Relaxed structures from a DFT study of Hf(NEtMe)4 adsorbed on amorphous SiO2 with 4.1 Si-CH3 per nm²

They can include metastable forms and reference structures, such as a clean host or a free molecule. Learned potentials proposed many of the starting structures, and made any amorphous part.

A slab (C18H56HfN4O54Si29), relaxed in r2SCAN+rVV10 with the first 34 atoms held:
162
Lattice="12.0481 0 0 -0.1842 12.0409 0 0 0 35" pbc="T T F"
H 6.495 8.504 5
H 1.397 2.37 5.221
H 5.891 4.253 5.189
H 11.44 11.547 5.236
O 0.269 11.591 5.618
O 0.771 2.226 5.933
O 8.161 3.645 6.092
H 10.633 4.226 6.212
Si 6.606 3.958 6.436
Si 6.571 8.685 6.449
Si 0.771 0.764 6.654
O 7.192 10.182 6.744
H 2.94 4.14 6.884
Si 9.444 3.98 7.027
O 5.941 2.668 7.147
O 7.549 7.546 7.092
O 5.076 8.57 7.086
O 2.237 0.405 7.21
O 6.488 5.182 7.481
O 9.145 0.083 7.704
O 11.695 0.874 7.784
O 9.067 5.368 7.81
O 3.884 10.753 7.875
O 9.703 2.679 7.951
Si 7.654 6.183 7.968
Si 7.948 10.878 8
Si 3.326 0.06 8.346
Si 10.2 1.178 8.301
Si 4.285 9.267 8.312
O 8.806 9.659 8.647
O 2.967 8.441 8.835
O 6.863 11.426 9.101
O 5.329 9.28 9.562
O 2.308 11.819 9.685
Si 2.994 4.302 8.333
O 2.978 5.894 8.49
O 4.469 1.165 8.659
Si 5.356 2.519 8.668
O 4.362 3.744 8.987
O 1.77 3.611 9.147
O 7.329 6.452 9.528
Si 2.841 7.034 9.596
O 6.507 2.625 9.822
O 10.33 1.078 9.9
Si 9.222 9.482 10.204
O 1.406 6.843 10.33
O 10.703 10.04 10.438
O 11.697 3.268 10.565
O 4.137 7.032 10.588
Si 1.266 3.337 10.664
O 9.039 7.971 10.717
Si 7.104 11.453 10.712
O 9.016 3.137 10.819
Si 10.437 2.326 10.931
Si 4.978 8.399 10.917
Si 7.571 2.404 11.03
Si 7.7 7.085 10.966
Si 2.024 0.324 11.129
O 7.923 0.837 11.059
O 8.203 10.353 11.094
O 1.964 1.959 11.206
O 0.339 11.855 11.35
O 6.418 7.957 11.513
O 1.636 4.61 11.635
Si 11.463 10.605 11.744
Si 1.157 6.168 11.79
O 3.971 9.257 11.85
O 5.887 11.221 11.75
O 8.053 5.99 12.078
O 0.35 9.359 12.181
O 2.794 11.675 12.251
O 10.748 1.764 12.402
H 3.927 3.917 12.431
O 11.716 6.213 12.438
O 7.069 2.714 12.547
O 1.956 7.2 12.788
Si 3.384 10.316 12.933
O 10.427 11.185 12.866
H 4.299 2.392 13.239
H 10.419 4.312 13.159
H 8.93 3.457 13.266
Si 1.17 8.55 13.317
C 4.089 3.45 13.403
Si 6.003 11.182 13.412
Si 10.331 0.645 13.5
Si 8.586 5.842 13.623
C 9.497 4.241 13.736
H 7.095 9.052 13.709
H 8.314 10.316 13.715
O 8.768 0.948 13.828
H 4.979 3.902 13.845
O 6.229 0.66 13.944
Si 7.368 1.8 13.903
H 2.005 3.168 13.867
O 2.271 9.584 13.864
O 4.565 10.667 13.95
Si 11.325 6.654 14.002
O 9.734 6.972 13.985
C 7.311 10.066 14.049
C 2.89 3.643 14.324
H 2.659 4.713 14.395
O 0.069 8.044 14.381
H 6.368 5.363 14.556
H 6.733 7.087 14.629
H 0.343 0.652 14.825
H 9.751 3.949 14.753
H -0.001 4.409 14.811
C 7.156 6.089 14.762
C 11.332 0.826 15.027
H 2.428 1.213 15.006
H 7.285 10.073 15.142
C 11.918 5.404 15.234
H 4.164 1.288 15.31
H 3.032 7.254 15.346
H 11.23 1.829 15.45
H 4.281 6.022 15.448
C 7.204 2.708 15.492
H 7.805 3.603 15.605
H 0.835 5.73 15.632
C 3.193 1.658 15.661
H 6.157 2.968 15.676
N 3.08 3.11 15.663
H 11.018 0.105 15.785
H 7.451 5.989 15.809
C 3.741 6.776 16.034
H 11.233 5.326 16.081
H 7.502 2.005 16.276
H 4.475 7.539 16.334
H 3.022 1.253 16.663
H 1.694 8.556 16.736
H 0.602 3.029 17.102
N 3.101 6.165 17.183
H 0.559 7.345 17.336
Hf 3.299 4.159 17.408
H 5.938 6.206 17.605
C 1.408 7.972 17.613
C 2.566 7.127 18.133
H 6.044 1.832 18.151
C 0.57 3.027 18.198
H 10.508 3.534 18.178
H 7.116 4.072 18.256
H 4.292 1.735 18.378
N 5.053 3.707 18.37
H 11.592 4.919 18.421
H 1.078 8.673 18.383
H 0.407 1.978 18.501
H 3.376 7.801 18.457
C 6.106 5.932 18.648
C 5.189 2.291 18.67
N 1.858 3.493 18.688
C 11.43 3.866 18.664
C 6.228 4.43 18.808
H 7.019 6.425 18.986
H 2.239 6.577 19.022
H 5.269 6.321 19.231
H 5.33 2.123 19.748
H 11.277 3.789 19.741
H 6.428 4.195 19.867
C 2.007 3.361 20.124
H 3.032 3.599 20.417
H 1.791 2.333 20.457
H 1.341 4.03 20.685

A slab (C18H56HfN4O54Si29), relaxed in r2SCAN+rVV10 with the first 34 atoms held:
162
Lattice="12.0481 0 0 -0.1842 12.0409 0 0 0 35" pbc="T T F"
H 6.495 8.504 5
H 1.397 2.37 5.221
H 5.891 4.253 5.189
H 11.44 11.547 5.236
O 0.269 11.591 5.618
O 0.771 2.226 5.933
O 8.161 3.645 6.092
H 10.633 4.226 6.212
Si 6.606 3.958 6.436
Si 6.571 8.685 6.449
Si 0.771 0.764 6.654
O 7.192 10.182 6.744
H 2.94 4.14 6.884
Si 9.444 3.98 7.027
O 5.941 2.668 7.147
O 7.549 7.546 7.092
O 5.076 8.57 7.086
O 2.237 0.405 7.21
O 6.488 5.182 7.481
O 9.145 0.083 7.704
O 11.695 0.874 7.784
O 9.067 5.368 7.81
O 3.884 10.753 7.875
O 9.703 2.679 7.951
Si 7.654 6.183 7.968
Si 7.948 10.878 8
Si 3.326 0.06 8.346
Si 10.2 1.178 8.301
Si 4.285 9.267 8.312
O 8.806 9.659 8.647
O 2.967 8.441 8.835
O 6.863 11.426 9.101
O 5.329 9.28 9.562
O 2.308 11.819 9.685
Si 2.992 4.301 8.333
O 2.973 5.893 8.492
O 4.469 1.165 8.659
Si 5.355 2.519 8.668
O 4.362 3.744 8.986
O 1.77 3.606 9.145
O 7.328 6.453 9.527
Si 2.84 7.035 9.596
O 6.507 2.627 9.822
O 10.329 1.078 9.9
Si 9.222 9.482 10.204
O 1.405 6.847 10.331
O 10.703 10.039 10.44
O 11.697 3.267 10.566
O 4.137 7.031 10.586
Si 1.266 3.336 10.663
O 9.038 7.971 10.717
Si 7.104 11.453 10.712
O 9.015 3.136 10.821
Si 10.436 2.325 10.932
Si 4.977 8.398 10.916
Si 7.569 2.405 11.03
Si 7.7 7.085 10.965
Si 2.024 0.322 11.129
O 7.92 0.838 11.059
O 8.204 10.354 11.094
O 1.964 1.958 11.206
O 0.339 11.854 11.35
O 6.418 7.956 11.514
O 1.637 4.611 11.63
Si 11.463 10.604 11.746
O 5.887 11.219 11.75
Si 1.157 6.168 11.789
O 3.969 9.255 11.849
O 8.054 5.988 12.075
O 0.348 9.358 12.184
O 2.793 11.672 12.251
O 10.747 1.763 12.403
H 3.932 3.92 12.425
O 11.716 6.21 12.437
O 7.066 2.715 12.547
O 1.955 7.197 12.789
Si 3.383 10.313 12.933
O 10.428 11.185 12.868
H 4.297 2.385 13.22
H 10.417 4.309 13.16
H 8.928 3.454 13.269
Si 1.169 8.548 13.319
C 4.084 3.441 13.394
Si 6.002 11.181 13.411
Si 10.327 0.645 13.501
Si 8.586 5.84 13.62
C 9.495 4.239 13.737
H 7.095 9.052 13.713
H 8.314 10.316 13.715
O 8.762 0.946 13.824
H 1.997 3.153 13.834
O 6.224 0.66 13.942
Si 7.364 1.799 13.902
H 4.969 3.889 13.85
O 2.271 9.581 13.866
O 4.565 10.663 13.949
Si 11.324 6.651 14
O 9.734 6.97 13.984
C 7.311 10.067 14.05
C 2.876 3.624 14.305
H 2.644 4.692 14.386
O 0.069 8.04 14.382
H 6.371 5.355 14.555
H 6.723 7.081 14.614
H 0.334 0.685 14.838
H 9.749 3.949 14.754
H -0.004 4.403 14.806
C 7.154 6.087 14.756
H 2.432 1.186 14.933
C 11.318 0.829 15.034
H 7.285 10.077 15.143
C 11.918 5.399 15.23
H 4.155 1.262 15.296
H 3.049 7.208 15.343
H 11.187 1.824 15.467
C 7.201 2.705 15.493
H 4.284 5.963 15.463
C 3.172 1.623 15.62
N 3.053 3.075 15.639
H 7.794 3.607 15.602
H 0.836 5.722 15.627
H 6.153 2.955 15.683
H 11.016 0.092 15.782
H 7.448 5.999 15.804
C 3.743 6.723 16.041
H 11.234 5.321 16.079
H 7.51 2.005 16.275
H 4.481 7.478 16.352
H 2.969 1.204 16.611
H 1.736 8.543 16.728
H 0.57 2.981 17.048
N 3.081 6.118 17.182
H 0.563 7.355 17.3
Hf 3.259 4.108 17.395
H 5.939 6.11 17.593
C 1.421 7.96 17.595
H 5.973 1.751 18.127
C 0.527 2.955 18.142
H 10.458 3.427 18.109
C 2.551 7.085 18.128
H 7.073 3.964 18.283
H 4.221 1.671 18.353
H 0.378 1.897 18.422
N 5.004 3.634 18.363
H 11.515 4.825 18.395
H 1.095 8.663 18.364
H 3.37 7.74 18.471
C 11.368 3.764 18.613
C 6.088 5.844 18.641
C 5.124 2.214 18.65
N 1.803 3.432 18.653
C 6.182 4.341 18.817
H 7.005 6.324 18.987
H 2.197 6.538 19.009
H 5.25 6.253 19.208
H 5.262 2.035 19.727
H 11.205 3.661 19.687
H 6.359 4.112 19.881
C 1.937 3.283 20.088
H 1.725 2.25 20.406
H 2.957 3.524 20.397
H 1.26 3.94 20.651

A slab (C18H56HfN4O54Si29), relaxed in r2SCAN+rVV10 with the first 34 atoms held:
162
Lattice="12.0481 0 0 -0.1842 12.0409 0 0 0 35" pbc="T T F"
H 6.495 8.504 5
H 1.397 2.37 5.221
H 5.891 4.253 5.189
H 11.44 11.547 5.236
O 0.269 11.591 5.618
O 0.771 2.226 5.933
O 8.161 3.645 6.092
H 10.633 4.226 6.212
Si 6.606 3.958 6.436
Si 6.571 8.685 6.449
Si 0.771 0.764 6.654
O 7.192 10.182 6.744
H 2.94 4.14 6.884
Si 9.444 3.98 7.027
O 5.941 2.668 7.147
O 7.549 7.546 7.092
O 5.076 8.57 7.086
O 2.237 0.405 7.21
O 6.488 5.182 7.481
O 9.145 0.083 7.704
O 11.695 0.874 7.784
O 9.067 5.368 7.81
O 3.884 10.753 7.875
O 9.703 2.679 7.951
Si 7.654 6.183 7.968
Si 7.948 10.878 8
Si 3.326 0.06 8.346
Si 10.2 1.178 8.301
Si 4.285 9.267 8.312
O 8.806 9.659 8.647
O 2.967 8.441 8.835
O 6.863 11.426 9.101
O 5.329 9.28 9.562
O 2.308 11.819 9.685
Si 2.993 4.301 8.333
O 2.974 5.893 8.491
O 4.469 1.165 8.659
Si 5.355 2.519 8.668
O 4.362 3.744 8.986
O 1.77 3.607 9.146
O 7.328 6.452 9.528
Si 2.84 7.034 9.596
O 6.507 2.626 9.821
O 10.329 1.078 9.9
Si 9.222 9.482 10.204
O 1.405 6.846 10.33
O 10.703 10.038 10.44
O 11.697 3.267 10.565
O 4.137 7.031 10.586
Si 1.266 3.336 10.663
O 9.038 7.971 10.717
Si 7.104 11.452 10.711
O 9.015 3.137 10.82
Si 10.436 2.326 10.931
Si 4.977 8.398 10.916
Si 7.569 2.404 11.029
Si 7.699 7.085 10.966
Si 2.024 0.322 11.129
O 7.921 0.838 11.059
O 8.204 10.354 11.094
O 1.963 1.958 11.206
O 0.339 11.853 11.35
O 6.418 7.957 11.513
O 1.637 4.61 11.631
Si 11.463 10.604 11.746
O 5.887 11.219 11.749
Si 1.157 6.168 11.789
O 3.969 9.256 11.849
O 8.052 5.99 12.078
O 0.347 9.358 12.186
O 2.793 11.672 12.251
O 10.747 1.765 12.402
H 3.932 3.92 12.423
O 11.716 6.21 12.437
O 7.066 2.714 12.546
O 1.955 7.197 12.788
Si 3.383 10.313 12.933
O 10.427 11.186 12.868
H 4.305 2.391 13.223
H 10.414 4.311 13.161
H 8.923 3.458 13.267
Si 1.17 8.547 13.319
C 4.092 3.447 13.393
Si 6.002 11.18 13.411
Si 10.328 0.646 13.501
Si 8.584 5.843 13.623
C 9.492 4.24 13.737
H 7.097 9.052 13.708
H 8.314 10.318 13.716
O 8.764 0.948 13.825
H 2.007 3.158 13.846
H 4.979 3.899 13.841
O 6.226 0.659 13.942
Si 7.364 1.799 13.901
O 2.271 9.581 13.866
O 4.565 10.663 13.949
Si 11.325 6.65 14.001
O 9.734 6.971 13.985
C 7.311 10.066 14.049
C 2.889 3.631 14.31
H 2.656 4.7 14.389
O 0.07 8.038 14.383
H 6.366 5.367 14.561
H 6.729 7.09 14.625
H 0.337 0.691 14.832
H 9.745 3.947 14.754
H -0.003 4.401 14.801
C 7.154 6.094 14.762
C 11.321 0.83 15.033
H 2.44 1.194 14.961
H 7.283 10.073 15.142
C 11.918 5.395 15.228
H 4.169 1.272 15.294
H 3 7.232 15.369
H 11.187 1.822 15.47
C 7.199 2.707 15.491
H 4.26 6.01 15.47
C 3.192 1.636 15.632
N 3.074 3.087 15.645
H 7.789 3.61 15.599
H 0.835 5.717 15.628
H 6.15 2.955 15.678
H 11.025 0.088 15.778
H 7.45 5.999 15.809
H 11.233 5.313 16.076
C 3.708 6.754 16.058
H 7.508 2.009 16.274
H 4.433 7.521 16.37
H 3.005 1.223 16.629
H 1.662 8.521 16.767
H 0.599 2.977 17.049
N 3.065 6.128 17.198
H 0.519 7.308 17.348
Hf 3.274 4.12 17.402
H 5.92 6.162 17.6
C 1.369 7.93 17.636
H 6.024 1.799 18.139
C 0.555 2.944 18.143
H 10.484 3.408 18.113
C 2.521 7.077 18.155
H 7.09 4.033 18.277
H 4.273 1.694 18.361
H 0.408 1.884 18.415
N 5.027 3.669 18.367
H 11.537 4.81 18.401
H 1.037 8.625 18.41
H 3.329 7.748 18.495
C 11.394 3.748 18.617
C 6.076 5.895 18.647
C 5.167 2.251 18.659
N 1.829 3.42 18.659
C 6.195 4.393 18.817
H 6.986 6.389 18.992
H 2.187 6.517 19.035
H 5.233 6.288 19.219
H 5.305 2.077 19.736
H 11.232 3.641 19.691
H 6.383 4.163 19.88
C 1.965 3.255 20.093
H 1.757 2.217 20.398
H 2.983 3.497 20.403
H 1.285 3.902 20.663

A slab (C18H56HfN4O54Si29), relaxed in r2SCAN+rVV10 with the first 34 atoms held:
162
Lattice="12.0481 0 0 -0.1842 12.0409 0 0 0 35" pbc="T T F"
H 6.495 8.504 5
H 1.397 2.37 5.221
H 5.891 4.253 5.189
H 11.44 11.547 5.236
O 0.269 11.591 5.618
O 0.771 2.226 5.933
O 8.161 3.645 6.092
H 10.633 4.226 6.212
Si 6.606 3.958 6.436
Si 6.571 8.685 6.449
Si 0.771 0.764 6.654
O 7.192 10.182 6.744
H 2.94 4.14 6.884
Si 9.444 3.98 7.027
O 5.941 2.668 7.147
O 7.549 7.546 7.092
O 5.076 8.57 7.086
O 2.237 0.405 7.21
O 6.488 5.182 7.481
O 9.145 0.083 7.704
O 11.695 0.874 7.784
O 9.067 5.368 7.81
O 3.884 10.753 7.875
O 9.703 2.679 7.951
Si 7.654 6.183 7.968
Si 7.948 10.878 8
Si 3.326 0.06 8.346
Si 10.2 1.178 8.301
Si 4.285 9.267 8.312
O 8.806 9.659 8.647
O 2.967 8.441 8.835
O 6.863 11.426 9.101
O 5.329 9.28 9.562
O 2.308 11.819 9.685
Si 2.991 4.3 8.334
O 2.967 5.892 8.495
O 4.468 1.166 8.66
Si 5.355 2.521 8.665
O 4.362 3.746 8.986
O 1.772 3.598 9.146
O 7.333 6.449 9.531
Si 2.838 7.035 9.6
O 6.516 2.632 9.807
O 10.342 1.089 9.902
Si 9.223 9.485 10.204
O 1.41 6.837 10.348
O 10.708 10.034 10.441
O 11.71 3.272 10.589
O 4.139 7.033 10.586
Si 1.281 3.332 10.67
O 9.041 7.974 10.714
Si 7.109 11.462 10.71
O 9.024 3.147 10.827
Si 10.444 2.332 10.941
Si 4.981 8.399 10.916
O 7.938 0.847 11.037
Si 7.576 2.411 11.016
Si 7.703 7.09 10.965
Si 2.027 0.316 11.132
O 8.202 10.357 11.093
O 1.972 1.95 11.21
O 0.348 11.837 11.367
O 6.421 7.96 11.512
O 1.68 4.599 11.635
Si 1.192 6.153 11.813
Si 11.461 10.592 11.756
O 5.89 11.254 11.752
O 3.983 9.259 11.854
O 8.059 6.011 12.094
O 0.326 9.339 12.218
O 2.806 11.669 12.244
O 10.743 1.767 12.415
O 7.044 2.718 12.521
O 11.766 6.162 12.498
H 4.02 3.403 12.791
O 1.988 7.205 12.79
H 4.299 5.139 12.9
Si 3.394 10.317 12.934
O 10.409 11.183 12.856
H 8.846 3.529 13.285
H 10.377 4.311 13.263
Si 1.189 8.541 13.335
Si 5.994 11.223 13.415
Si 10.295 0.638 13.492
C 4.239 4.217 13.485
Si 8.586 5.912 13.644
H 7.094 9.11 13.665
H 8.315 10.366 13.724
O 8.725 0.942 13.785
C 9.427 4.276 13.798
Si 7.345 1.821 13.887
H 5.218 4.019 13.923
O 2.281 9.59 13.866
O 6.186 0.701 13.952
Si 11.352 6.643 14.041
O 9.774 7.009 13.973
C 7.309 10.111 14.042
O 4.569 10.678 13.953
H 3.542 1.576 14.116
H 1.863 2.143 14.121
H 2.2 4.471 14.099
O 0.124 8.014 14.424
H 6.276 5.768 14.539
C 3.181 4.329 14.577
H 6.971 7.373 14.734
C 2.745 1.967 14.759
H 9.614 3.966 14.824
C 7.19 6.305 14.79
H 0.238 0.563 14.932
H 11.914 4.387 14.962
C 11.227 0.784 15.063
H 7.27 10.084 15.134
H 3.365 5.23 15.172
H 7.224 3.863 15.308
C 11.863 5.411 15.328
H 2.477 1.174 15.464
H 11.14 1.79 15.478
C 7.242 2.787 15.451
N 3.115 3.18 15.467
H 0.807 5.683 15.695
H 10.828 0.082 15.799
H 7.457 6.087 15.827
H 6.329 2.5 15.982
H 8.091 2.548 16.095
H 11.182 5.434 16.182
H 5.354 5.043 16.681
H 4.525 6.591 16.744
H 5.632 0.252 16.831
H 3.89 0.489 16.943
H 0.599 2.993 16.868
C 4.865 5.751 17.365
C 4.824 0.566 17.51
Hf 3.51 3.186 17.475
H 0.024 1.645 17.848
H 1.527 6.652 17.847
C 0.517 2.63 17.899
H 2.912 7.746 17.901
N 5.029 1.912 18.021
H 5.647 6.128 18.042
N 3.795 5.092 18.087
H 7.079 1.553 18.247
H 10.686 3.659 18.233
H 4.581 11.869 18.324
N 1.861 2.476 18.432
H 6.817 4.008 18.417
C 2.309 7.057 18.494
C 11.678 3.591 18.688
H 0.07 4.591 18.704
C 6.232 1.969 18.821
C 3.15 5.927 19.082
C 6.587 3.371 19.274
H 1.831 7.635 19.288
H 1.404 0.734 19.543
H 6.126 1.311 19.7
C 1.899 1.71 19.664
H 11.544 3.262 19.72
H 2.512 5.286 19.697
H 5.762 3.832 19.822
H 3.912 6.356 19.754
H 7.463 3.352 19.924
H 2.935 1.525 19.958
H 1.407 2.224 20.5

The free adsorbate (C12H32HfN4), relaxed in r2SCAN+rVV10:
49
C12H32HfN4
Hf 0.245 -0.261 0.057
C 0.818 -1.121 -3.988
C -0.299 -0.751 -3.015
N -0.117 -1.276 -1.675
C -0.323 -2.709 -1.582
H 1.78 -0.759 -3.618
H 0.894 -2.201 -4.12
H 0.638 -0.679 -4.97
H -1.262 -1.101 -3.423
H -0.371 0.339 -2.953
H -0.302 -3.03 -0.534
H -1.302 -3.002 -1.991
H 0.443 -3.292 -2.111
C -1.847 3.352 -0.519
C -0.751 2.763 0.365
N 0.032 1.73 -0.28
C 0.958 2.229 -1.279
H -2.536 2.567 -0.841
H -1.432 3.824 -1.411
H -2.417 4.11 0.022
H -0.087 3.574 0.708
H -1.205 2.334 1.263
H 0.461 2.656 -2.16
H 1.6 1.416 -1.649
H 1.628 3 -0.866
C -3.471 -0.019 1.726
C -2.496 -0.939 0.997
N -1.116 -0.843 1.453
C -0.917 -1.334 2.799
H -3.163 1.024 1.625
H -3.523 -0.255 2.79
H -4.476 -0.122 1.314
H -2.848 -1.981 1.087
H -2.524 -0.702 -0.076
H 0.149 -1.378 3.026
H -1.328 -2.349 2.92
H -1.393 -0.7 3.56
C 2.18 1.215 2.322
C 2.872 -0.031 1.797
N 2.094 -0.739 0.799
C 2.795 -1.928 0.349
H 2.773 1.675 3.113
H 1.197 0.974 2.74
H 2.034 1.951 1.53
H 3.085 -0.71 2.641
H 3.857 0.246 1.386
H 2.996 -2.619 1.182
H 3.766 -1.681 -0.107
H 2.213 -2.467 -0.401
